Relaxed point defects in BaTa2As2O11 (R-3c)

Each is one defect in a periodic cell, named by the atoms that it adds and removes. Nearby atoms may have rearranged, and its site needn't be the most stable one. Unless it was free, the lattice is the bulk crystal's, which may come from another functional.

One O vacancy (As16Ba8O87Ta16), relaxed in r2SCAN:
127
Lattice="10.4662 0 0 -5.2331 9.064 0 20.9325 -12.0854 19.6982" pbc="T T T"
O 2.626 1.527 0.38
O 7.831 1.51 0.38
O 0 6.043 0.388
O 5.243 6.027 0.38
As 2.63 1.497 2.031
As 7.855 1.529 2.031
As 0 6.043 2.043
As 5.214 6.038 2.031
O 4.799 -1.475 2.584
O 9.983 -1.484 2.564
O 11.994 0.323 2.564
O 6.767 0.374 2.624
O 4.196 1.137 2.572
O 9.422 1.161 2.564
O 2.173 3.016 2.624
O 7.383 3.065 2.572
O 4.12 4.862 2.572
O 9.344 4.894 2.584
O 1.556 5.646 2.584
O 6.759 5.674 2.624
Ta 5.242 0.012 3.924
Ta 10.466 0 3.879
Ta 2.623 4.518 3.924
Ta 7.835 4.534 3.924
O 8.409 -3.01 4.905
O 13.631 -3.024 4.94
O 6.265 -1.229 4.94
O 11.483 -1.242 4.915
O 3.635 -0.277 4.905
O 8.882 -0.26 4.915
O 11.033 1.502 4.915
O 8.888 3.287 4.905
O 11.503 4.253 4.94
O 5.741 1.504 5.014
O 3.665 3.34 5.014
O 6.293 4.22 5.014
Ta 7.87 -1.504 5.925
Ta 13.067 -1.496 5.925
Ta 10.462 3.001 5.925
Ta 5.233 3.021 6.035
O 6.811 -2.683 7.258
O 12.058 -2.636 7.301
O 9.38 -1.852 7.252
O 14.617 -1.823 7.258
O 7.387 -0.061 7.301
O 12.613 -0.015 7.252
O 9.405 1.867 7.252
O 11.953 2.697 7.301
O 9.97 4.507 7.258
O 10.07 -4.544 7.415
O 14.6 1.929 7.415
O 6.729 2.615 7.415
As 15.699 -3.021 7.752
As 10.497 -2.965 7.868
As 7.883 1.456 7.868
As 13.019 1.509 7.868
O 15.699 -3.021 9.422
O 10.487 -2.803 9.518
O 8.029 1.383 9.518
O 12.883 1.419 9.518
Ba 20.932 -6.043 9.899
Ba 15.686 -5.863 9.866
Ba 13.245 -1.589 9.866
Ba 18.167 -1.612 9.866
O 13.059 -4.55 10.214
O 18.343 -4.544 10.214
O 15.696 0.03 10.214
As 10.466 0 11.61
As 13.067 -4.533 11.879
As 18.325 -4.545 11.879
As 15.706 0.014 11.879
O 16.103 -7.543 12.394
O 21.405 -7.514 12.414
O 14.175 -5.702 12.391
O 19.422 -5.716 12.414
O 16.748 -4.902 12.371
O 21.971 -4.898 12.414
O 13.546 -2.989 12.371
O 18.783 -3.002 12.391
O 16.804 -1.172 12.371
O 11.582 -1.11 12.394
O 14.14 -0.361 12.391
O 19.413 -0.411 12.394
Ta 15.708 -6.111 13.708
Ta 13.019 -1.484 13.708
Ta 18.371 -1.469 13.708
Ta 20.932 -6.043 13.782
O 17.3 -6.337 14.733
O 15.175 -4.55 14.716
O 12.027 -2.749 14.733
O 17.285 -2.711 14.716
O 14.638 -1.803 14.716
O 17.771 0.022 14.733
O 17.766 -9.069 14.792
O 19.911 -7.289 14.779
O 25.136 -7.271 14.792
O 22.522 -6.304 14.779
O 20.364 -4.535 14.779
O 19.895 -1.788 14.792
Ta 15.699 -3.021 15.691
Ta 23.547 -7.56 15.79
Ta 18.311 -7.548 15.79
Ta 20.939 -3.02 15.79
O 19.36 -8.676 17.147
O 24.599 -8.707 17.126
O 16.792 -7.886 17.126
O 22.03 -7.909 17.119
O 18.768 -6.06 17.119
O 24 -6.088 17.147
O 22 -4.159 17.119
O 16.758 -4.14 17.097
O 14.201 -3.379 17.097
O 19.438 -3.364 17.147
O 16.139 -1.545 17.097
O 21.407 -1.536 17.126
As 20.926 -9.082 17.655
As 26.166 -9.064 17.666
As 18.304 -4.517 17.655
As 23.568 -4.529 17.655
O 20.944 -9.085 19.313
O 26.166 -9.064 19.32
O 18.292 -4.532 19.313
O 23.561 -4.511 19.313
Ba 15.699 -3.021 19.629
Ba 23.528 -7.569 19.677
Ba 18.313 -7.527 19.677
Ba 20.956 -3.032 19.677
